Relaxed structures from a DFT study of a neutral Ge atom on Si's site in clean Si(001)-2×1, with its top layer of Sb

They can include metastable forms and reference structures, such as a clean host or a free molecule. Learned potentials proposed many of the starting structures, and made any amorphous part.

A slab (GeH32Sb16Si207), relaxed in r2SCAN+rVV10 with the first 64 atoms held:
256
Lattice="15.3748 0 0 0 15.3748 0 0 0 32.5" pbc="T T F"
H 1.133 1.922 6
H 2.711 1.922 6
H 4.977 1.922 6
H 6.554 1.922 6
H 8.82 1.922 6
H 10.398 1.922 6
H 12.664 1.922 6
H 14.242 1.922 6
H 1.133 5.766 6
H 2.711 5.766 6
H 4.977 5.766 6
H 6.554 5.766 6
H 8.82 5.766 6
H 10.398 5.766 6
H 12.664 5.766 6
H 14.242 5.766 6
H 1.133 9.609 6
H 2.711 9.609 6
H 4.977 9.609 6
H 6.554 9.609 6
H 8.82 9.609 6
H 10.398 9.609 6
H 12.664 9.609 6
H 14.242 9.609 6
H 1.133 13.453 6
H 2.711 13.453 6
H 4.977 13.453 6
H 6.554 13.453 6
H 8.82 13.453 6
H 10.398 13.453 6
H 12.664 13.453 6
H 14.242 13.453 6
Si 0 1.922 6.968
Si 3.844 1.922 6.968
Si 7.687 1.922 6.968
Si 11.531 1.922 6.968
Si 0 5.766 6.968
Si 3.844 5.766 6.968
Si 7.687 5.766 6.968
Si 11.531 5.766 6.968
Si 0 9.609 6.968
Si 3.844 9.609 6.968
Si 7.687 9.609 6.968
Si 11.531 9.609 6.968
Si 0 13.453 6.968
Si 3.844 13.453 6.968
Si 7.687 13.453 6.968
Si 11.531 13.453 6.968
Si 0 0 8.327
Si 3.844 0 8.327
Si 7.687 0 8.327
Si 11.531 0 8.327
Si 0 3.844 8.327
Si 3.844 3.844 8.327
Si 7.687 3.844 8.327
Si 11.531 3.844 8.327
Si 0 7.687 8.327
Si 3.844 7.687 8.327
Si 7.687 7.687 8.327
Si 11.531 7.687 8.327
Si 0 11.531 8.327
Si 3.844 11.531 8.327
Si 7.687 11.531 8.327
Si 11.531 11.531 8.327
Si 1.922 0 9.681
Si 5.766 0 9.687
Si 9.609 0 9.681
Si 13.453 0 9.686
Si 1.922 3.844 9.681
Si 5.766 3.844 9.687
Si 9.609 3.844 9.681
Si 13.453 3.844 9.687
Si 1.922 7.687 9.681
Si 5.766 7.687 9.687
Si 9.609 7.687 9.681
Si 13.453 7.687 9.687
Si 1.922 11.531 9.681
Si 5.766 11.531 9.687
Si 9.609 11.531 9.681
Si 13.453 11.531 9.687
Si 1.922 1.922 11.037
Si 5.765 1.922 11.048
Si 9.609 1.922 11.037
Si 13.453 1.921 11.047
Si 1.922 5.766 11.037
Si 5.766 5.766 11.048
Si 9.609 5.766 11.037
Si 13.453 5.766 11.048
Si 1.922 9.609 11.037
Si 5.765 9.609 11.048
Si 9.609 9.609 11.037
Si 13.453 9.609 11.048
Si 1.922 13.453 11.037
Si 5.766 13.453 11.048
Si 9.609 13.453 11.037
Si 13.453 13.454 11.047
Si 0.006 1.921 12.401
Si 3.837 1.922 12.402
Si 7.693 1.922 12.402
Si 11.525 1.921 12.401
Si 0.006 5.765 12.401
Si 3.837 5.766 12.402
Si 7.694 5.765 12.402
Si 11.525 5.765 12.401
Si 0.006 9.609 12.401
Si 3.837 9.609 12.402
Si 7.694 9.609 12.402
Si 11.525 9.609 12.401
Si 0.006 13.454 12.401
Si 3.838 13.453 12.402
Si 7.694 13.453 12.402
Si 11.525 13.454 12.401
Si 0.01 0 13.761
Si 3.834 0 13.761
Si 7.697 0 13.761
Si 11.521 0 13.761
Si 0.009 3.842 13.759
Si 3.834 3.844 13.761
Si 7.697 3.843 13.761
Si 11.522 3.843 13.759
Si 0.009 7.687 13.76
Si 3.834 7.687 13.761
Si 7.697 7.687 13.761
Si 11.521 7.687 13.76
Si 0.009 11.532 13.759
Si 3.834 11.531 13.761
Si 7.697 11.531 13.761
Si 11.522 11.532 13.759
Si 1.922 0 15.141
Si 5.765 0 15.101
Si 9.608 0 15.141
Si 13.453 0 15.1
Si 1.921 3.842 15.138
Si 5.765 3.844 15.1
Si 9.611 3.842 15.138
Si 13.453 3.843 15.099
Si 1.921 7.687 15.14
Si 5.765 7.687 15.1
Si 9.609 7.687 15.14
Si 13.453 7.687 15.1
Si 1.921 11.533 15.138
Si 5.766 11.531 15.1
Si 9.611 11.533 15.138
Si 13.453 11.532 15.099
Si 1.922 1.922 16.509
Si 5.766 1.922 16.452
Si 9.609 1.922 16.509
Si 13.453 1.922 16.451
Si 1.919 5.763 16.504
Si 5.766 5.766 16.451
Si 9.612 5.763 16.504
Si 13.453 5.765 16.45
Si 1.919 9.612 16.504
Si 5.766 9.609 16.451
Si 9.612 9.612 16.504
Si 13.453 9.61 16.45
Si 1.922 13.453 16.509
Si 5.765 13.453 16.452
Si 9.609 13.453 16.509
Si 13.453 13.453 16.451
Si 3.875 1.922 17.84
Si 7.656 1.923 17.84
Si 11.561 1.922 17.838
Si 15.344 1.923 17.838
Si 3.87 5.762 17.834
Si 7.661 5.761 17.834
Si 11.562 5.766 17.838
Si 15.344 5.765 17.838
Si 3.87 9.613 17.834
Si 7.661 9.614 17.834
Si 11.562 9.609 17.838
Si 15.344 9.61 17.838
Si 3.874 13.453 17.84
Si 7.656 13.452 17.841
Si 11.561 13.453 17.838
Si 15.344 13.452 17.838
Si 3.888 0 19.201
Si 7.645 0 19.199
Si 11.573 0 19.198
Si 15.333 0 19.196
Si 3.886 3.844 19.2
Si 7.644 3.844 19.201
Si 11.573 3.844 19.197
Si 15.332 3.844 19.199
Si 3.861 7.688 19.181
Si 7.671 7.687 19.179
Si 11.577 7.688 19.198
Si 15.33 7.687 19.196
Si 3.886 11.531 19.2
Si 7.645 11.531 19.201
Si 11.573 11.531 19.197
Si 15.332 11.531 19.199
Si 1.922 0 20.469
Si 9.609 0 20.47
Si 1.921 3.843 20.47
Si 9.61 3.843 20.47
Si 1.915 7.687 20.47
Si 9.616 7.687 20.471
Si 1.921 11.531 20.47
Si 9.61 11.531 20.47
Si 5.767 0 20.646
Si 13.455 0 20.638
Si 5.765 3.838 20.646
Si 13.452 3.844 20.641
Ge 5.767 7.688 20.649
Si 13.454 7.688 20.64
Si 5.764 11.538 20.646
Si 13.452 11.531 20.641
Si 1.922 1.921 21.795
Si 9.609 1.921 21.795
Si 1.923 5.764 21.796
Si 9.608 5.765 21.796
Si 1.923 9.61 21.796
Si 9.608 9.61 21.796
Si 1.922 13.453 21.795
Si 9.61 13.453 21.795
Si 5.766 1.919 22.04
Si 13.453 1.921 22.033
Si 13.454 5.767 22.034
Si 13.453 9.608 22.034
Si 5.766 13.456 22.04
Si 13.454 13.455 22.033
Si 5.766 5.737 22.063
Si 5.766 9.639 22.063
Si 0.11 1.922 23.255
Si 3.73 1.921 23.26
Si 7.801 1.924 23.26
Si 11.422 1.918 23.255
Si 0.111 5.764 23.257
Si 3.728 5.76 23.268
Si 7.805 5.758 23.269
Si 11.421 5.767 23.256
Si 0.111 9.611 23.256
Si 3.727 9.614 23.268
Si 7.804 9.617 23.269
Si 11.421 9.607 23.256
Si 0.11 13.453 23.256
Si 3.731 13.453 23.26
Si 7.801 13.451 23.26
Si 11.422 13.456 23.255
Sb 0.437 0.001 24.94
Sb 3.388 0 24.944
Sb 8.13 0 24.941
Sb 11.079 0 24.942
Sb 0.441 3.842 24.942
Sb 3.392 3.838 24.949
Sb 11.105 3.842 24.939
Sb 0.439 7.688 24.94
Sb 3.39 7.687 24.947
Sb 8.129 7.688 24.945
Sb 11.08 7.687 24.943
Sb 0.44 11.533 24.942
Sb 3.391 11.536 24.949
Sb 11.106 11.532 24.938
Sb 8.154 3.838 24.952
Sb 8.156 11.536 24.952

A slab (GeH32Sb16Si207), relaxed in r2SCAN+rVV10 with the first 64 atoms held:
256
Lattice="15.3748 0 0 0 15.3748 0 0 0 32.5" pbc="T T F"
H 1.133 1.922 6
H 2.711 1.922 6
H 4.977 1.922 6
H 6.554 1.922 6
H 8.82 1.922 6
H 10.398 1.922 6
H 12.664 1.922 6
H 14.242 1.922 6
H 1.133 5.766 6
H 2.711 5.766 6
H 4.977 5.766 6
H 6.554 5.766 6
H 8.82 5.766 6
H 10.398 5.766 6
H 12.664 5.766 6
H 14.242 5.766 6
H 1.133 9.609 6
H 2.711 9.609 6
H 4.977 9.609 6
H 6.554 9.609 6
H 8.82 9.609 6
H 10.398 9.609 6
H 12.664 9.609 6
H 14.242 9.609 6
H 1.133 13.453 6
H 2.711 13.453 6
H 4.977 13.453 6
H 6.554 13.453 6
H 8.82 13.453 6
H 10.398 13.453 6
H 12.664 13.453 6
H 14.242 13.453 6
Si 0 1.922 6.968
Si 3.844 1.922 6.968
Si 7.687 1.922 6.968
Si 11.531 1.922 6.968
Si 0 5.766 6.968
Si 3.844 5.766 6.968
Si 7.687 5.766 6.968
Si 11.531 5.766 6.968
Si 0 9.609 6.968
Si 3.844 9.609 6.968
Si 7.687 9.609 6.968
Si 11.531 9.609 6.968
Si 0 13.453 6.968
Si 3.844 13.453 6.968
Si 7.687 13.453 6.968
Si 11.531 13.453 6.968
Si 0 0 8.327
Si 3.844 0 8.327
Si 7.687 0 8.327
Si 11.531 0 8.327
Si 0 3.844 8.327
Si 3.844 3.844 8.327
Si 7.687 3.844 8.327
Si 11.531 3.844 8.327
Si 0 7.687 8.327
Si 3.844 7.687 8.327
Si 7.687 7.687 8.327
Si 11.531 7.687 8.327
Si 0 11.531 8.327
Si 3.844 11.531 8.327
Si 7.687 11.531 8.327
Si 11.531 11.531 8.327
Si 1.922 0 9.68
Si 5.766 0 9.687
Si 9.609 0 9.681
Si 13.453 0 9.687
Si 1.922 3.844 9.681
Si 5.766 3.844 9.687
Si 9.609 3.844 9.681
Si 13.453 3.844 9.687
Si 1.922 7.687 9.681
Si 5.766 7.687 9.687
Si 9.609 7.687 9.681
Si 13.453 7.687 9.687
Si 1.922 11.531 9.681
Si 5.766 11.531 9.687
Si 9.609 11.531 9.681
Si 13.453 11.531 9.687
Si 1.922 1.921 11.036
Si 5.766 1.922 11.048
Si 9.609 1.922 11.037
Si 13.453 1.922 11.048
Si 1.922 5.766 11.037
Si 5.766 5.766 11.048
Si 9.609 5.766 11.037
Si 13.453 5.765 11.048
Si 1.922 9.609 11.037
Si 5.765 9.609 11.048
Si 9.609 9.609 11.037
Si 13.453 9.609 11.048
Si 1.922 13.454 11.036
Si 5.766 13.453 11.048
Si 9.609 13.453 11.037
Si 13.453 13.453 11.048
Si 0.007 1.921 12.401
Si 3.837 1.921 12.401
Si 7.694 1.922 12.402
Si 11.524 1.922 12.402
Si 0.007 5.765 12.401
Si 3.837 5.765 12.401
Si 7.694 5.765 12.402
Si 11.525 5.766 12.402
Si 0.007 9.609 12.401
Si 3.837 9.609 12.401
Si 7.694 9.609 12.402
Si 11.525 9.609 12.402
Si 0.007 13.454 12.401
Si 3.837 13.454 12.401
Si 7.694 13.453 12.402
Si 11.524 13.453 12.402
Si 0.009 0 13.761
Si 3.834 0 13.761
Si 7.697 0 13.761
Si 11.521 0 13.761
Si 0.011 3.842 13.759
Si 3.833 3.843 13.759
Si 7.697 3.844 13.761
Si 11.521 3.844 13.761
Si 0.01 7.687 13.76
Si 3.833 7.687 13.76
Si 7.697 7.687 13.761
Si 11.521 7.687 13.761
Si 0.011 11.532 13.759
Si 3.833 11.532 13.759
Si 7.697 11.531 13.761
Si 11.521 11.531 13.761
Si 1.922 0 15.141
Si 5.766 0 15.1
Si 9.609 0 15.141
Si 13.453 0 15.1
Si 1.922 3.843 15.14
Si 5.764 3.842 15.097
Si 9.609 3.844 15.142
Si 13.455 3.842 15.097
Si 1.921 7.687 15.141
Si 5.765 7.687 15.099
Si 9.609 7.687 15.14
Si 13.453 7.687 15.099
Si 1.922 11.531 15.14
Si 5.764 11.533 15.097
Si 9.609 11.531 15.142
Si 13.455 11.533 15.097
Si 5.763 5.763 16.446
Si 13.456 5.763 16.446
Si 5.763 9.612 16.446
Si 13.456 9.612 16.446
Si 1.922 1.922 16.509
Si 5.766 1.922 16.451
Si 9.609 1.922 16.509
Si 13.453 1.922 16.451
Si 1.922 5.765 16.508
Si 9.609 5.767 16.509
Si 1.922 9.61 16.508
Si 9.609 9.608 16.509
Si 1.922 13.453 16.509
Si 5.766 13.453 16.451
Si 9.609 13.453 16.509
Si 13.453 13.453 16.451
Si 3.874 1.921 17.839
Si 7.657 1.923 17.839
Si 11.562 1.922 17.839
Si 15.344 1.922 17.839
Si 3.874 5.766 17.838
Si 7.652 5.762 17.834
Si 11.566 5.763 17.834
Si 15.344 5.765 17.838
Si 3.874 9.609 17.838
Si 7.652 9.613 17.834
Si 11.566 9.612 17.834
Si 15.344 9.61 17.838
Si 3.874 13.453 17.839
Si 7.657 13.452 17.84
Si 11.562 13.453 17.84
Si 15.344 13.453 17.839
Si 3.887 0 19.199
Si 7.645 0 19.198
Si 11.574 0 19.199
Si 15.332 0 19.197
Si 3.886 3.844 19.197
Si 7.644 3.844 19.2
Si 11.574 3.844 19.199
Si 15.332 3.844 19.199
Si 3.885 7.688 19.198
Si 7.617 7.688 19.18
Si 11.602 7.688 19.182
Si 15.335 7.687 19.197
Si 3.886 11.531 19.197
Si 7.644 11.531 19.2
Si 11.574 11.531 19.199
Si 15.332 11.531 19.199
Si 1.922 0 20.468
Si 9.609 0 20.47
Si 1.922 3.843 20.469
Si 9.61 3.837 20.471
Si 1.922 7.687 20.468
Ge 9.609 7.687 20.471
Si 1.922 11.531 20.469
Si 9.61 11.537 20.471
Si 5.767 0 20.643
Si 13.454 0 20.642
Si 5.764 3.843 20.643
Si 13.452 3.843 20.643
Si 5.761 7.688 20.644
Si 13.461 7.688 20.644
Si 5.764 11.532 20.643
Si 13.452 11.532 20.643
Si 1.922 1.921 21.794
Si 9.609 1.918 21.796
Si 9.61 5.739 21.818
Si 1.922 5.766 21.793
Si 1.922 9.609 21.794
Si 9.61 9.636 21.818
Si 1.922 13.453 21.794
Si 9.61 13.456 21.796
Si 5.766 1.922 22.037
Si 13.453 1.922 22.037
Si 5.767 5.764 22.037
Si 13.454 5.764 22.037
Si 5.766 9.611 22.037
Si 13.453 9.611 22.037
Si 5.767 13.453 22.037
Si 13.454 13.454 22.037
Si 0.112 1.923 23.257
Si 3.732 1.92 23.257
Si 7.799 1.924 23.259
Si 11.42 1.92 23.259
Si 0.113 5.764 23.257
Si 3.732 5.767 23.256
Si 7.795 5.758 23.269
Si 11.425 5.76 23.268
Si 0.112 9.611 23.256
Si 3.732 9.608 23.256
Si 7.795 9.618 23.268
Si 11.425 9.614 23.268
Si 0.113 13.453 23.257
Si 3.733 13.454 23.257
Si 7.799 13.451 23.259
Si 11.421 13.454 23.259
Sb 0.441 0.001 24.94
Sb 3.391 0 24.943
Sb 8.127 0 24.94
Sb 11.077 0 24.944
Sb 0.454 3.843 24.942
Sb 3.406 3.843 24.939
Sb 0.44 7.688 24.939
Sb 3.391 7.687 24.942
Sb 8.128 7.688 24.943
Sb 11.079 7.687 24.945
Sb 0.453 11.531 24.942
Sb 3.405 11.531 24.939
Sb 8.139 3.837 24.954
Sb 11.095 3.837 24.951
Sb 8.14 11.538 24.954
Sb 11.096 11.537 24.95

A slab (GeH32Sb16Si207), relaxed in r2SCAN+rVV10 with the first 64 atoms held:
256
Lattice="15.3748 0 0 0 15.3748 0 0 0 32.5" pbc="T T F"
H 1.133 1.922 6
H 2.711 1.922 6
H 4.977 1.922 6
H 6.554 1.922 6
H 8.82 1.922 6
H 10.398 1.922 6
H 12.664 1.922 6
H 14.242 1.922 6
H 1.133 5.766 6
H 2.711 5.766 6
H 4.977 5.766 6
H 6.554 5.766 6
H 8.82 5.766 6
H 10.398 5.766 6
H 12.664 5.766 6
H 14.242 5.766 6
H 1.133 9.609 6
H 2.711 9.609 6
H 4.977 9.609 6
H 6.554 9.609 6
H 8.82 9.609 6
H 10.398 9.609 6
H 12.664 9.609 6
H 14.242 9.609 6
H 1.133 13.453 6
H 2.711 13.453 6
H 4.977 13.453 6
H 6.554 13.453 6
H 8.82 13.453 6
H 10.398 13.453 6
H 12.664 13.453 6
H 14.242 13.453 6
Si 0 1.922 6.968
Si 3.844 1.922 6.968
Si 7.687 1.922 6.968
Si 11.531 1.922 6.968
Si 0 5.766 6.968
Si 3.844 5.766 6.968
Si 7.687 5.766 6.968
Si 11.531 5.766 6.968
Si 0 9.609 6.968
Si 3.844 9.609 6.968
Si 7.687 9.609 6.968
Si 11.531 9.609 6.968
Si 0 13.453 6.968
Si 3.844 13.453 6.968
Si 7.687 13.453 6.968
Si 11.531 13.453 6.968
Si 0 0 8.327
Si 3.844 0 8.327
Si 7.687 0 8.327
Si 11.531 0 8.327
Si 0 3.844 8.327
Si 3.844 3.844 8.327
Si 7.687 3.844 8.327
Si 11.531 3.844 8.327
Si 0 7.687 8.327
Si 3.844 7.687 8.327
Si 7.687 7.687 8.327
Si 11.531 7.687 8.327
Si 0 11.531 8.327
Si 3.844 11.531 8.327
Si 7.687 11.531 8.327
Si 11.531 11.531 8.327
Si 1.921 -0.001 9.681
Si 5.766 0 9.687
Si 9.609 0 9.682
Si 13.453 -0.001 9.687
Si 1.922 3.844 9.681
Si 5.766 3.844 9.687
Si 9.609 3.844 9.682
Si 13.453 3.844 9.687
Si 1.922 7.688 9.681
Si 5.766 7.688 9.687
Si 9.609 7.688 9.682
Si 13.453 7.688 9.687
Si 1.922 11.532 9.681
Si 5.766 11.531 9.687
Si 9.609 11.531 9.682
Si 13.453 11.532 9.687
Si 1.921 1.921 11.036
Si 5.766 1.922 11.048
Si 9.609 1.922 11.038
Si 13.454 1.921 11.047
Si 1.921 5.766 11.037
Si 5.765 5.766 11.048
Si 9.609 5.766 11.037
Si 13.453 5.766 11.048
Si 1.921 9.61 11.036
Si 5.766 9.609 11.048
Si 9.609 9.609 11.038
Si 13.454 9.61 11.047
Si 1.922 13.453 11.038
Si 5.766 13.453 11.049
Si 9.609 13.453 11.038
Si 13.453 13.453 11.049
Si 0.006 1.921 12.402
Si 3.835 1.92 12.399
Si 7.694 1.922 12.402
Si 11.526 1.92 12.399
Si 0.007 5.766 12.402
Si 3.837 5.766 12.401
Si 7.694 5.766 12.401
Si 11.525 5.766 12.401
Si 0.006 9.61 12.402
Si 3.835 9.611 12.399
Si 7.694 9.609 12.402
Si 11.526 9.611 12.399
Si 0.007 13.453 12.402
Si 3.837 13.453 12.402
Si 7.694 13.453 12.402
Si 11.525 13.453 12.402
Si 0.01 0 13.762
Si 3.834 0 13.762
Si 7.697 0 13.762
Si 11.521 0 13.762
Si 0.01 3.843 13.761
Si 3.831 3.841 13.757
Si 7.697 3.844 13.761
Si 11.524 3.841 13.757
Si 0.01 7.688 13.761
Si 3.831 7.69 13.757
Si 7.697 7.687 13.761
Si 11.524 7.69 13.757
Si 0.01 11.531 13.761
Si 3.834 11.531 13.761
Si 7.697 11.531 13.762
Si 11.522 11.531 13.761
Si 1.922 0 15.142
Si 5.765 0 15.101
Si 9.609 0 15.142
Si 13.453 0 15.101
Si 1.922 3.843 15.141
Si 5.761 3.84 15.095
Si 9.614 3.84 15.136
Si 13.453 3.843 15.1
Si 1.921 7.688 15.141
Si 5.761 7.691 15.095
Si 9.613 7.691 15.136
Si 13.453 7.688 15.1
Si 1.922 11.531 15.141
Si 5.766 11.531 15.101
Si 9.609 11.531 15.142
Si 13.453 11.531 15.1
Si 5.737 5.766 16.432
Si 1.922 1.922 16.51
Si 5.765 1.922 16.453
Si 9.609 1.922 16.51
Si 13.453 1.922 16.451
Si 1.918 5.766 16.509
Si 9.636 5.766 16.49
Si 13.456 5.766 16.451
Si 1.922 9.609 16.509
Si 5.765 9.609 16.453
Si 9.609 9.609 16.51
Si 13.453 9.61 16.451
Si 1.922 13.453 16.51
Si 5.766 13.453 16.452
Si 9.609 13.453 16.51
Si 13.453 13.453 16.452
Si 3.874 1.921 17.84
Si 7.657 1.915 17.841
Si 11.562 1.921 17.84
Si 15.344 1.922 17.84
Si 3.867 5.766 17.84
Ge 7.656 5.765 17.84
Si 11.568 5.766 17.84
Si 15.344 5.765 17.84
Si 3.874 9.61 17.84
Si 7.657 9.617 17.841
Si 11.562 9.61 17.84
Si 15.344 9.61 17.84
Si 3.874 13.453 17.84
Si 7.657 13.453 17.841
Si 11.562 13.453 17.84
Si 15.344 13.452 17.84
Si 3.887 0 19.201
Si 11.574 0 19.2
Si 15.333 0 19.198
Si 3.887 3.843 19.199
Si 7.645 3.816 19.221
Si 11.573 3.843 19.198
Si 15.332 3.843 19.2
Si 3.888 7.688 19.2
Si 7.646 7.715 19.219
Si 11.574 7.688 19.199
Si 15.333 7.688 19.198
Si 3.886 11.531 19.2
Si 7.644 11.535 19.202
Si 11.574 11.531 19.199
Si 15.332 11.531 19.2
Si 7.645 15.371 19.2
Si 1.922 0 20.47
Si 9.61 -0.001 20.471
Si 1.923 3.843 20.471
Si 9.614 3.839 20.478
Si 1.922 7.688 20.47
Si 9.614 7.692 20.477
Si 1.922 11.531 20.471
Si 9.61 11.532 20.472
Si 5.767 0 20.645
Si 13.454 0 20.643
Si 13.452 3.843 20.643
Si 13.454 7.688 20.643
Si 5.764 11.532 20.646
Si 13.452 11.531 20.643
Si 5.761 3.839 20.651
Si 5.763 7.693 20.651
Si 1.923 1.921 21.796
Si 9.613 1.918 21.802
Si 1.922 5.766 21.795
Si 9.609 5.766 21.796
Si 1.922 9.609 21.796
Si 9.613 9.612 21.802
Si 1.922 13.453 21.796
Si 9.61 13.453 21.797
Si 5.763 1.918 22.044
Si 13.453 1.921 22.037
Si 5.767 5.766 22.039
Si 13.453 5.766 22.036
Si 5.763 9.613 22.044
Si 13.453 9.61 22.037
Si 5.766 13.453 22.04
Si 13.453 13.454 22.037
Si 0.111 1.923 23.258
Si 3.73 1.917 23.263
Si 7.8 1.922 23.261
Si 11.423 1.916 23.264
Si 0.112 5.764 23.257
Si 3.732 5.767 23.258
Si 7.8 5.765 23.26
Si 11.42 5.767 23.257
Si 0.111 9.611 23.257
Si 3.73 9.61 23.263
Si 7.8 9.612 23.261
Si 11.423 9.61 23.263
Si 0.111 13.453 23.258
Si 3.731 13.454 23.261
Si 7.8 13.452 23.261
Si 11.421 13.455 23.26
Sb 0.436 0 24.942
Sb 8.129 0 24.944
Sb 0.452 3.844 24.943
Sb 3.404 3.844 24.942
Sb 8.142 3.844 24.944
Sb 11.094 3.844 24.941
Sb 0.439 7.687 24.94
Sb 3.389 7.687 24.945
Sb 8.13 7.688 24.943
Sb 11.08 7.686 24.945
Sb 0.448 11.531 24.943
Sb 3.399 11.532 24.945
Sb 8.144 11.532 24.946
Sb 11.096 11.533 24.945
Sb 3.386 15.373 24.949
Sb 11.079 15.372 24.949
